Relaxed structures from a DFT study of these cases:
- a Si dangling bond (backed by three O) with added F near the interface of SiO2 on Si(001) (model 4)
- a Si dangling bond (backed by three O) near the interface of SiO2 on Si(001) (model 4)

They can include metastable forms and reference structures, such as a clean host or a free molecule. Learned potentials proposed many of the starting structures, and made any amorphous part.

A periodic cell (FH6O109Si165, charge -1), relaxed in r2SCAN:
281
Lattice="11.5491 0 0 0 11.5491 0 0.6552 -0.0234 34.7783" pbc="T T T"
O 7.793 7.358 0.238
Si 10.543 0.031 0.265
Si 6.175 11.23 0.343
O 9.986 1.531 0.538
Si 6.235 7.733 0.523
Si 1.358 -0.001 0.793
Si 1.351 3.958 0.786
O 6.256 1.214 0.9
Si 10.502 4.229 0.916
Si 10.678 7.748 1.045
O 5.583 6.352 1.076
Si 1.533 7.696 1.095
O 9.762 10.821 1.471
O 5.933 3.782 1.679
Si 1.896 1.961 2.022
Si 9.855 2.294 2.016
Si 6.011 9.561 2.009
Si 5.999 2.208 2.171
Si 1.962 9.701 2.194
Si 5.876 5.312 2.288
Si 2 5.714 2.252
Si 9.977 5.945 2.343
Si 9.91 9.464 2.38
Si 3.935 1.891 3.338
Si 7.954 1.955 3.444
Si 4.031 9.601 3.363
Si 0.111 1.929 3.537
Si 7.905 5.738 3.477
Si 7.854 9.519 3.506
Si 3.95 5.64 3.58
Si 0.227 5.755 3.774
Si 0.221 9.626 3.762
Si 4.002 7.673 4.8
Si 4.021 11.526 4.759
Si 7.911 11.527 4.785
Si 3.95 3.714 4.888
Si 7.93 3.827 4.877
Si 7.832 7.629 4.89
Si 0.173 0.05 4.974
Si 0.161 3.779 4.994
Si 0.219 7.687 5.065
Si 5.956 -0.004 6.144
Si 5.941 3.792 6.181
Si 5.9 7.659 6.215
Si 2.149 11.54 6.245
Si 2.096 3.762 6.317
Si 9.783 3.811 6.313
Si 2.173 7.68 6.317
Si 9.761 7.662 6.275
Si 9.765 11.531 6.263
Si 5.933 9.612 7.543
Si 5.956 1.889 7.571
Si 9.769 1.883 7.649
Si 2.131 5.722 7.632
Si 5.918 5.72 7.561
Si 9.785 5.745 7.636
Si 2.134 9.621 7.639
Si 9.773 9.592 7.612
Si 2.124 1.866 7.673
Si 7.838 5.738 8.945
Si 7.838 9.586 8.944
Si 4.063 1.9 8.991
Si 7.844 1.893 8.987
Si 11.714 1.871 8.989
Si 0.18 5.735 8.966
Si 4.045 5.716 8.988
Si 4.06 9.613 8.992
Si 11.715 9.582 8.963
Si 7.854 3.838 10.329
Si 11.719 3.815 10.336
Si 11.727 7.647 10.329
Si 4.05 7.651 10.332
Si 7.848 7.654 10.311
Si 7.842 11.496 10.311
Si 11.692 11.498 10.338
Si 4.054 3.816 10.373
Si 4.054 11.538 10.355
Si 2.098 3.807 11.696
Si 5.978 3.837 11.742
Si 9.779 3.845 11.691
Si 2.113 7.624 11.682
Si 5.961 7.638 11.72
Si 9.781 7.647 11.669
Si 2.089 11.497 11.66
Si 5.972 11.528 11.724
Si 9.748 11.513 11.68
Si 2.064 1.864 13.018
Si 9.713 1.912 13.023
Si 2.114 9.562 13.001
Si 5.934 9.579 13.04
Si 9.778 9.574 13.012
Si 6.03 1.911 13.084
Si 2.111 5.714 13.093
Si 5.987 5.738 13.145
Si 9.787 5.755 13.093
Si 4.043 1.802 14.29
Si 11.632 1.89 14.328
Si 11.733 9.59 14.323
Si 4.007 9.501 14.392
Si 7.859 9.609 14.368
Si 4.038 5.685 14.479
Si 11.717 5.764 14.453
Si 7.908 1.998 14.566
Si 7.91 5.771 14.552
Si 3.989 3.652 15.693
Si 11.618 3.778 15.729
Si 4.068 11.446 15.674
Si 7.939 11.505 15.741
Si 11.711 11.514 15.661
Si 3.997 7.62 15.831
Si 11.718 7.745 15.771
Si 7.844 7.769 15.816
Si 8.016 3.936 16.087
Si 2.116 0.276 16.895
Si 2.024 3.355 16.868
Si 6.002 0.035 17.021
Si 9.791 8.137 17.077
Si 9.859 11.254 17.075
O 6.796 3.994 17.217
Si 5.927 7.596 17.179
Si 2.051 7.7 17.175
O 2.054 1.819 17.442
Si 5.444 3.104 17.436
Si 9.974 3.957 17.426
O 5.959 1.573 17.534
O 9.853 9.695 17.605
H 5.969 6.25 17.805
O 1.97 4.318 18.167
O 2.153 10.877 18.201
O 6.098 10.63 18.349
O 9.934 0.705 18.366
O 9.766 7.201 18.409
Si 1.862 5.871 18.598
O 4.634 3.301 18.827
Si 2.451 9.405 18.803
Si 5.612 9.167 18.883
Si 9.854 2.209 19.004
Si 10.362 5.792 18.974
O 4.02 9.254 19.168
O 0.398 6 19.293
O 3.142 6.102 19.54
O 8.437 2.34 19.782
O 11.044 2.461 20.088
O 1.657 9.422 20.213
O 6.34 8.794 20.285
H 10.16 9.653 20.338
Si 4.578 2.803 20.379
O 9.632 5.54 20.393
O 5.422 6.362 20.726
O 0.93 0.422 20.762
O 3.622 1.571 20.828
O 6.042 2.279 20.758
Si 3.951 5.719 20.876
Si 7.573 2.419 21.148
O 4.106 4.134 21.16
Si 11.697 1.701 21.368
Si 6.312 7.563 21.357
Si 1.396 10.536 21.377
O 7.813 7.047 21.572
Si 9.297 6.435 21.718
Si 10.348 9.264 21.74
O 7.769 3.826 21.921
O 10.359 7.639 21.866
O 3.061 6.346 22.047
O 8.003 1.263 22.197
O 2.751 10.931 22.176
Si 3.639 0.757 22.28
O 10.581 1.03 22.309
O 0.974 2.764 22.276
O 11.774 9.866 22.278
H 5.001 0.371 22.638
O 9.091 9.848 22.581
O 5.626 7.985 22.749
O 9.387 5.476 23.025
Si 9.287 1.341 23.203
Si 8.517 4.143 23.329
O 3.05 1.766 23.414
Si 1.91 2.9 23.622
Si 2.78 5.983 23.592
O 2.524 4.392 23.745
O 9.415 2.862 23.755
O 1.462 6.837 23.995
Si 8.754 10.22 24.123
Si 5.351 7.516 24.283
O 9.168 0.235 24.358
O 4.118 6.465 24.38
O 7.187 10.083 24.411
O 7.446 4.361 24.503
O 6.703 6.81 24.824
O 1.086 2.62 24.991
O 9.617 9.212 25.022
O 5.063 8.817 25.185
Si 0.847 7.025 25.477
Si 7.196 5.498 25.62
O 11.059 6.118 25.682
Si 6.201 9.873 25.691
O 11.997 8.562 25.847
O 5.337 2.269 25.856
O 5.401 11.239 26.004
H 5.512 3.173 26.152
O 8.552 5.761 26.43
O 2.018 6.424 26.407
Si 10.51 9.044 26.354
Si 0.973 2.293 26.575
O 6.067 4.945 26.647
O 11.249 1.335 26.829
Si 5.589 1.041 26.866
Si 9.99 6.262 26.913
O 7.117 9.341 26.907
O 2.278 1.481 27.049
O 10.432 10.428 27.145
O 9.96 7.838 27.284
O 7.083 1.021 27.475
O 0.819 3.632 27.476
O 5.799 7.323 27.762
Si 10.669 0.272 27.902
Si 2.605 6.448 27.907
O 2.888 10.614 27.948
O 3.913 5.514 28.019
Si 5.511 5.786 27.953
O 4.575 1.083 28.147
Si 3.021 0.659 28.22
O 10.495 5.361 28.158
O 2.905 7.979 28.249
Si 6.659 8.714 28.374
O 9.393 0.975 28.574
Si 11.884 4.67 28.626
O 5.17 9.463 28.618
Si 3.593 9.358 28.71
Si 7.868 1.42 28.815
O 1.466 5.806 28.866
F 7.763 7.6 28.939
O 7.67 3.016 29.046
O 11.687 11.448 29.099
O 6.197 5.179 29.287
O 7.412 9.811 29.463
O 2.377 1.023 29.689
O 11.656 3.943 30.043
Si 6.761 3.888 30.053
O 7.323 0.757 30.18
Si 0.989 0.45 30.345
O 3.23 9.496 30.264
O 5.469 3.09 30.664
H 7.216 7.257 30.661
Si 7.377 10.77 30.714
O 11.66 1.57 31.11
O 7.682 4.346 31.317
Si 11.688 3.147 31.435
O 1.303 10.825 31.422
O 6.899 7.66 31.481
Si 2.499 9.758 31.633
O 6.086 10.582 31.69
O 8.722 10.709 31.663
Si 5.055 2.681 32.176
O 4.357 7.187 32.228
O 1.954 8.345 32.232
O 4.574 1.156 32.281
O 1.466 3.355 32.321
O 10.466 3.638 32.373
Si 5.929 7.109 32.618
O 3.622 10.309 32.66
Si 4.976 11.183 32.672
O 3.941 3.692 32.766
Si 7.211 4.301 32.873
O 2.232 5.762 32.86
Si 2.904 7.23 32.928
O 6.358 2.945 33.116
O 6.279 5.601 33.102
O 9.56 8.762 33.149
Si 9.244 10.352 33.133
Si 2.488 4.196 33.227
O 10.122 6.15 33.262
Si 10.03 4.55 33.639
O 10.644 11.074 33.594
O 8.454 4.258 33.895
O 6.152 8.084 33.912
Si 9.805 7.502 34.118
O 8.133 10.8 34.244
O 5.501 11.157 34.206
H 2.795 0.004 34.327
O 3.054 7.64 34.484

A periodic cell (FH6O109Si165, charge -1), relaxed in r2SCAN:
281
Lattice="11.5491 0 0 0 11.5491 0 0.6552 -0.0234 34.7783" pbc="T T T"
Si 10.511 0.031 0.229
O 7.788 7.358 0.265
Si 6.176 11.218 0.372
O 9.944 1.521 0.527
Si 6.23 7.732 0.543
Si 1.333 0.026 0.777
Si 1.381 3.969 0.806
O 6.238 1.207 0.908
Si 10.533 4.223 0.905
Si 1.524 7.696 1.043
Si 10.671 7.734 1.037
O 5.571 6.368 1.121
O 9.729 10.783 1.409
O 5.923 3.785 1.684
Si 1.889 1.966 2.034
Si 9.849 2.296 2.002
Si 6.026 9.556 2.029
Si 1.967 9.705 2.144
Si 5.991 2.209 2.177
Si 2.015 5.738 2.246
Si 5.876 5.309 2.312
Si 9.982 5.931 2.335
Si 9.909 9.459 2.36
Si 3.929 1.891 3.344
Si 7.954 1.959 3.44
Si 4.024 9.607 3.35
Si 0.1 1.934 3.536
Si 7.913 5.732 3.48
Si 7.869 9.515 3.515
Si 3.949 5.644 3.594
Si 0.23 9.637 3.729
Si 0.235 5.767 3.765
Si 3.999 7.682 4.799
Si 4.016 11.525 4.759
Si 7.912 11.53 4.784
Si 3.94 3.714 4.894
Si 7.929 3.825 4.88
Si 7.837 7.624 4.893
Si 0.173 0.05 4.964
Si 0.157 3.789 4.987
Si 0.218 7.703 5.049
Si 5.954 -0.004 6.14
Si 5.935 3.794 6.18
Si 5.899 7.664 6.212
Si 2.144 11.542 6.243
Si 2.086 3.764 6.319
Si 9.782 3.815 6.313
Si 2.167 7.688 6.311
Si 9.765 7.667 6.273
Si 9.768 11.531 6.258
Si 5.932 9.615 7.543
Si 5.951 1.889 7.568
Si 9.769 1.885 7.646
Si 2.123 5.728 7.627
Si 5.913 5.724 7.557
Si 9.784 5.75 7.635
Si 2.128 9.625 7.638
Si 9.77 9.595 7.612
Si 2.117 1.867 7.673
Si 7.833 5.743 8.941
Si 7.835 9.589 8.944
Si 4.058 1.902 8.988
Si 7.842 1.895 8.982
Si 11.709 1.872 8.991
Si 0.176 5.738 8.967
Si 4.039 5.721 8.982
Si 4.055 9.615 8.989
Si 11.71 9.585 8.964
Si 7.848 3.841 10.324
Si 11.712 3.818 10.336
Si 11.72 7.65 10.33
Si 4.044 7.653 10.329
Si 7.841 7.657 10.31
Si 7.837 11.5 10.31
Si 11.686 11.5 10.341
Si 4.048 3.819 10.368
Si 4.047 11.54 10.352
Si 2.093 3.811 11.694
Si 5.971 3.841 11.737
Si 9.771 3.848 11.689
Si 2.107 7.626 11.68
Si 5.953 7.641 11.718
Si 9.773 7.65 11.669
Si 2.083 11.5 11.659
Si 5.964 11.531 11.721
Si 9.741 11.516 11.682
Si 2.057 1.869 13.015
Si 9.703 1.917 13.024
Si 2.108 9.563 12.998
Si 5.925 9.583 13.038
Si 9.77 9.575 13.013
Si 6.021 1.915 13.08
Si 2.104 5.716 13.091
Si 5.977 5.741 13.142
Si 9.776 5.758 13.093
Si 4.035 1.808 14.288
Si 11.625 1.896 14.325
Si 11.728 9.589 14.32
Si 3.999 9.503 14.394
Si 7.849 9.613 14.367
Si 4.03 5.689 14.479
Si 11.708 5.765 14.45
Si 7.896 2 14.566
Si 7.898 5.774 14.552
Si 3.978 3.657 15.694
Si 11.606 3.783 15.73
Si 4.059 11.452 15.669
Si 7.93 11.508 15.743
Si 11.705 11.516 15.651
Si 3.986 7.622 15.835
Si 11.712 7.743 15.769
Si 7.827 7.774 15.814
Si 7.999 3.937 16.087
Si 2.107 0.285 16.887
Si 2.013 3.366 16.869
Si 5.989 0.038 17.022
Si 9.78 8.14 17.065
Si 9.857 11.256 17.068
O 6.78 3.999 17.217
Si 5.915 7.602 17.188
Si 2.04 7.697 17.182
O 2.042 1.827 17.437
Si 5.429 3.107 17.442
Si 9.956 3.954 17.421
O 5.949 1.578 17.528
O 9.848 9.697 17.593
H 5.959 6.255 17.81
O 1.969 4.327 18.169
O 2.144 10.887 18.193
O 9.951 0.704 18.357
O 9.745 7.203 18.395
O 6.074 10.635 18.351
Si 1.841 5.873 18.618
O 4.616 3.295 18.832
Si 2.428 9.413 18.797
Si 5.587 9.174 18.892
Si 9.845 2.205 19
Si 10.331 5.791 18.964
O 3.995 9.258 19.172
O 0.365 5.994 19.285
O 3.088 6.106 19.599
O 8.416 2.308 19.758
O 11.025 2.474 20.089
O 1.61 9.435 20.191
O 6.31 8.809 20.297
H 10.143 9.642 20.32
Si 4.564 2.796 20.386
O 9.586 5.542 20.372
O 6.024 2.24 20.741
O 0.899 0.44 20.789
O 3.595 1.577 20.843
O 5.371 6.39 20.76
Si 3.914 5.718 20.926
Si 7.557 2.392 21.128
O 4.113 4.131 21.171
Si 11.689 1.741 21.381
Si 6.282 7.581 21.375
Si 1.364 10.539 21.369
O 7.78 7.051 21.57
Si 9.262 6.428 21.707
Si 10.325 9.252 21.722
O 10.33 7.629 21.846
O 7.745 3.807 21.88
O 3.03 6.307 22.119
O 2.741 10.9 22.145
O 7.998 1.244 22.182
O 0.995 2.816 22.249
Si 3.604 0.738 22.281
O 11.745 9.864 22.267
O 10.58 1.118 22.36
H 4.97 0.368 22.644
O 9.072 9.853 22.558
O 5.617 8.02 22.774
O 9.347 5.456 22.997
Si 9.252 1.365 23.224
Si 8.428 4.159 23.317
O 2.978 1.697 23.435
Si 1.892 2.889 23.629
Si 2.793 5.934 23.674
O 9.28 2.872 23.818
O 2.613 4.326 23.805
O 1.449 6.693 24.129
Si 8.765 10.214 24.107
Si 5.358 7.545 24.309
O 9.16 0.231 24.356
O 7.269 4.454 24.393
O 4.155 6.464 24.409
O 7.183 10.103 24.383
O 6.734 6.936 24.894
O 0.986 2.627 24.951
O 9.609 9.195 24.999
O 5.049 8.857 25.217
Si 7.322 5.582 25.566
Si 0.882 6.987 25.632
Si 6.156 9.982 25.621
O 5.081 2.405 25.832
O 0.502 8.572 25.789
O 5.356 11.359 25.869
O 8.826 5.712 26.027
H 5.41 3.278 26.075
O 11.177 6.126 26.067
Si 10.572 9.034 26.298
Si 0.896 2.333 26.544
O 2.2 6.59 26.503
O 6.292 5.121 26.741
Si 5.424 1.149 26.778
O 2.135 1.376 26.931
O 11.102 1.515 26.924
O 7.059 9.536 26.924
O 10.597 10.494 26.966
Si 9.847 6.285 27.222
O 9.986 7.951 27.32
O 6.914 1.244 27.384
O 0.98 3.648 27.465
Si 10.619 0.272 27.84
Si 2.728 6.49 28.006
O 2.633 10.606 27.991
O 4.42 1.037 28.061
O 4.153 5.748 28.056
Si 5.763 5.826 28.104
Si 2.856 0.661 28.169
O 10.647 5.315 28.32
F 8.565 6.323 28.303
O 6.196 7.369 28.252
Si 6.443 8.942 28.298
O 4.997 9.642 28.332
O 9.196 0.689 28.452
O 2.867 7.999 28.548
Si 7.756 1.303 28.744
Si 12.033 4.632 28.662
Si 3.465 9.455 28.747
O 1.681 5.697 28.936
O 11.553 11.481 29.116
O 7.786 2.828 29.263
O 6.26 5.005 29.378
O 2.252 1.076 29.638
O 7.261 9.355 29.666
O 7.088 0.417 29.929
O 11.876 3.823 30.064
Si 6.845 3.763 30.178
Si 0.91 0.441 30.336
O 3.46 9.735 30.326
O 5.548 2.942 30.75
Si 7.278 10.599 30.74
H 7.032 7.871 30.784
O 11.616 1.51 31.204
O 1.294 10.766 31.344
Si 11.726 3.1 31.474
O 7.71 4.239 31.46
O 7.016 7.233 31.506
Si 2.529 9.761 31.616
O 8.652 10.646 31.62
O 6.034 10.432 31.767
O 2.024 8.274 32.045
O 4.404 7.121 32.214
O 4.592 1.065 32.337
Si 5.079 2.592 32.255
O 10.484 3.67 32.344
O 1.456 3.244 32.45
Si 5.955 6.993 32.667
O 3.949 3.617 32.777
O 2.26 5.696 32.791
Si 2.916 7.173 32.843
O 3.554 10.258 32.77
Si 4.935 11.091 32.756
Si 7.214 4.22 33
Si 9.21 10.344 33.114
O 6.351 2.863 33.237
Si 2.509 4.149 33.248
O 6.267 5.508 33.245
O 9.521 8.757 33.15
O 10.082 6.14 33.27
O 10.605 11.087 33.546
Si 10.044 4.537 33.639
O 6.156 8.039 33.913
O 8.49 4.189 33.983
Si 9.784 7.493 34.121
O 8.097 10.824 34.2
H 2.758 0.102 34.308
O 5.474 11.081 34.277
O 2.979 7.63 34.394

A periodic cell (FH6O109Si165, charge -1), relaxed in HSE06:
281
Lattice="11.5491 0 0 0 11.5491 0 0.6552 -0.0234 34.7783" pbc="T T T"
Si 10.467 0.026 0.287
O 7.768 7.355 0.306
Si 6.115 11.221 0.416
O 9.923 1.523 0.578
Si 6.21 7.728 0.575
Si 1.285 0.003 0.83
Si 1.323 3.96 0.808
Si 10.483 4.223 0.935
O 6.209 1.204 0.957
Si 1.474 7.71 1.094
Si 10.629 7.74 1.084
O 5.551 6.367 1.154
O 9.69 10.792 1.474
O 5.902 3.784 1.729
Si 1.855 1.963 2.046
Si 9.82 2.298 2.045
Si 5.984 9.55 2.062
Si 5.96 2.211 2.215
Si 1.92 9.702 2.211
Si 5.846 5.308 2.343
Si 1.973 5.727 2.251
Si 9.945 5.931 2.367
Si 9.869 9.46 2.409
Si 3.892 1.892 3.364
Si 3.989 9.599 3.386
Si 7.923 1.959 3.475
Si 7.88 5.729 3.512
Si 7.826 9.514 3.55
Si 0.079 1.935 3.561
Si 3.906 5.639 3.606
Si 0.205 5.759 3.781
Si 0.187 9.633 3.78
Si 3.965 7.672 4.819
Si 3.987 11.525 4.778
Si 7.883 11.529 4.811
Si 3.909 3.712 4.909
Si 7.902 3.824 4.908
Si 7.806 7.621 4.92
Si 0.145 0.054 4.993
Si 0.134 3.787 5.008
Si 0.188 7.689 5.075
Si 5.925 -0.005 6.159
Si 5.906 3.791 6.194
Si 5.866 7.656 6.229
Si 2.063 3.76 6.337
Si 9.76 3.812 6.33
Si 2.14 7.68 6.331
Si 9.737 7.658 6.291
Si 2.12 11.54 6.261
Si 9.74 11.531 6.28
Si 5.928 1.888 7.58
Si 2.103 5.722 7.641
Si 5.888 5.717 7.571
Si 9.762 5.744 7.649
Si 2.107 9.62 7.649
Si 5.906 9.61 7.551
Si 9.75 9.59 7.622
Si 2.097 1.863 7.686
Si 9.747 1.883 7.661
Si 7.811 5.735 8.947
Si 7.813 9.582 8.946
Si 4.038 1.899 8.998
Si 7.82 1.892 8.99
Si 11.69 1.867 8.998
Si 4.018 5.714 8.993
Si 11.706 5.731 8.973
Si 4.035 9.61 8.997
Si 11.691 9.579 8.969
Si 7.832 3.836 10.327
Si 11.698 3.812 10.338
Si 4.028 7.647 10.332
Si 11.707 7.643 10.329
Si 7.825 7.651 10.309
Si 7.821 11.492 10.307
Si 11.67 11.494 10.339
Si 4.032 3.813 10.376
Si 4.033 11.535 10.356
Si 2.076 3.805 11.694
Si 5.959 3.834 11.737
Si 9.758 3.843 11.685
Si 2.092 7.619 11.678
Si 5.941 7.632 11.714
Si 9.761 7.641 11.661
Si 2.068 11.494 11.654
Si 5.953 11.524 11.717
Si 9.726 11.509 11.674
Si 2.042 1.86 13.008
Si 9.691 1.908 13.011
Si 2.097 9.559 12.989
Si 5.917 9.575 13.027
Si 9.765 9.567 12.997
Si 6.017 1.907 13.072
Si 2.094 5.711 13.086
Si 5.972 5.734 13.138
Si 9.77 5.752 13.084
Si 4.026 1.797 14.266
Si 11.609 1.884 14.312
Si 7.847 9.599 14.343
Si 11.718 9.585 14.308
Si 11.7 5.761 14.442
Si 3.991 9.495 14.374
Si 4.023 5.681 14.465
Si 7.897 5.766 14.54
Si 7.893 1.992 14.554
Si 4.053 11.444 15.645
Si 11.691 11.508 15.643
Si 3.973 3.643 15.669
Si 11.596 3.772 15.709
Si 7.932 11.489 15.712
Si 3.986 7.617 15.811
Si 11.712 7.742 15.756
Si 7.834 7.768 15.794
Si 8.002 3.929 16.073
Si 2.008 3.347 16.834
Si 2.102 0.272 16.863
Si 5.993 0.025 16.98
Si 9.783 8.135 17.053
Si 9.842 11.247 17.06
O 6.773 3.997 17.188
Si 5.918 7.601 17.154
Si 2.047 7.695 17.16
O 2.034 1.813 17.403
Si 5.436 3.087 17.403
Si 9.961 3.944 17.413
O 5.982 1.569 17.462
O 9.84 9.689 17.586
H 5.968 6.256 17.776
O 1.964 4.317 18.123
O 2.144 10.87 18.164
O 9.906 0.704 18.343
O 6.078 10.632 18.314
O 9.761 7.184 18.372
Si 1.862 5.86 18.575
O 4.627 3.232 18.797
Si 2.443 9.407 18.777
Si 10.36 5.783 18.944
Si 5.6 9.173 18.856
Si 9.857 2.2 18.997
O 4.011 9.254 19.139
O 0.394 5.99 19.256
O 3.141 6.069 19.52
O 8.459 2.357 19.797
O 11.06 2.434 20.067
O 1.646 9.429 20.181
O 6.334 8.804 20.255
H 10.145 9.634 20.337
Si 4.598 2.762 20.356
O 9.637 5.535 20.364
O 6.058 2.221 20.719
O 5.439 6.373 20.67
O 0.935 0.419 20.788
O 3.631 1.558 20.839
Si 3.987 5.695 20.833
Si 7.574 2.399 21.148
O 4.175 4.117 21.116
Si 6.323 7.567 21.316
Si 11.708 1.71 21.367
Si 1.398 10.521 21.366
O 7.823 7.05 21.518
Si 9.296 6.423 21.688
Si 10.348 9.244 21.736
O 7.712 3.8 21.944
O 10.359 7.621 21.859
O 3.124 6.302 22.026
O 2.768 10.89 22.148
O 8.017 1.243 22.186
Si 3.635 0.725 22.278
O 10.594 1.073 22.33
O 0.994 2.784 22.252
O 11.777 9.845 22.259
H 4.998 0.354 22.648
O 9.103 9.831 22.589
O 5.659 7.976 22.721
O 9.366 5.456 22.985
Si 9.283 1.343 23.208
Si 8.481 4.145 23.333
O 3.005 1.7 23.415
Si 1.919 2.885 23.606
Si 2.869 5.928 23.567
O 2.619 4.338 23.726
O 9.359 2.859 23.776
O 1.553 6.763 23.969
Si 8.747 10.213 24.122
O 9.174 0.224 24.35
Si 5.388 7.536 24.261
O 4.199 6.434 24.351
O 7.176 10.101 24.391
O 7.442 4.428 24.521
O 6.748 6.894 24.853
O 1.06 2.657 24.962
O 9.586 9.203 25.04
O 5.055 8.835 25.152
Si 0.936 7.033 25.429
Si 7.264 5.585 25.635
O 0.515 8.591 25.623
O 11.183 6.089 25.668
Si 6.156 9.937 25.655
O 5.176 2.36 25.769
O 5.354 11.322 25.866
H 5.431 3.243 26.053
Si 10.631 9.056 26.256
O 8.661 5.845 26.363
O 2.101 6.564 26.433
Si 0.927 2.323 26.541
Si 5.481 1.117 26.748
O 6.154 5.073 26.694
O 11.14 1.464 26.828
Si 10.107 6.283 26.885
O 7.055 9.457 26.9
O 2.169 1.407 26.979
O 10.639 10.455 27.014
O 10.228 7.852 27.249
O 6.977 1.195 27.344
O 0.88 3.649 27.466
Si 10.654 0.284 27.821
Si 2.639 6.484 27.945
O 4.485 1.094 28.037
O 3.928 5.515 28.011
O 2.78 10.602 27.988
O 10.534 5.349 28.133
Si 5.531 5.732 28.061
Si 2.943 0.654 28.171
O 5.779 7.284 28.162
Si 6.634 8.706 28.334
O 5.147 9.577 28.35
O 9.257 0.761 28.433
F 8.029 7.849 28.42
O 2.926 7.984 28.414
Si 11.918 4.667 28.62
Si 7.781 1.297 28.723
Si 3.622 9.406 28.707
O 1.49 5.805 28.86
O 11.623 -0.005 29.072
O 7.721 2.829 29.232
O 6.155 4.937 29.304
O 2.336 1.076 29.637
O 7.151 0.432 29.922
O 7.073 9.358 29.869
O 11.684 3.926 30.031
Si 6.752 3.73 30.153
Si 0.971 0.476 30.306
O 3.463 9.625 30.299
O 5.474 2.916 30.77
Si 7.221 10.646 30.799
H 6.99 8.025 30.892
O 11.675 1.571 31.144
O 1.315 10.785 31.295
Si 11.699 3.156 31.439
O 7.626 4.252 31.413
O 6.932 7.267 31.502
Si 2.537 9.764 31.575
O 8.605 10.68 31.687
O 6.006 10.657 31.862
O 1.995 8.313 32.075
Si 5.011 2.654 32.297
O 1.472 3.359 32.329
O 4.359 7.136 32.295
O 10.484 3.672 32.369
O 4.447 1.168 32.486
Si 5.922 7.019 32.695
O 3.52 10.309 32.742
O 3.932 3.74 32.802
Si 4.859 11.193 32.832
O 2.191 5.77 32.879
Si 2.873 7.233 32.904
Si 7.182 4.245 32.969
O 6.311 2.902 33.238
Si 2.466 4.212 33.249
O 9.482 8.768 33.199
Si 9.155 10.354 33.165
O 6.26 5.535 33.253
O 10.07 6.151 33.304
O 10.551 11.09 33.611
Si 10.021 4.545 33.652
O 8.465 4.192 33.937
O 6.142 8.048 33.951
Si 9.755 7.501 34.156
O 8.037 10.811 34.259
H 2.696 0.021 34.352
O 2.921 7.711 34.446
O 5.388 11.116 34.358
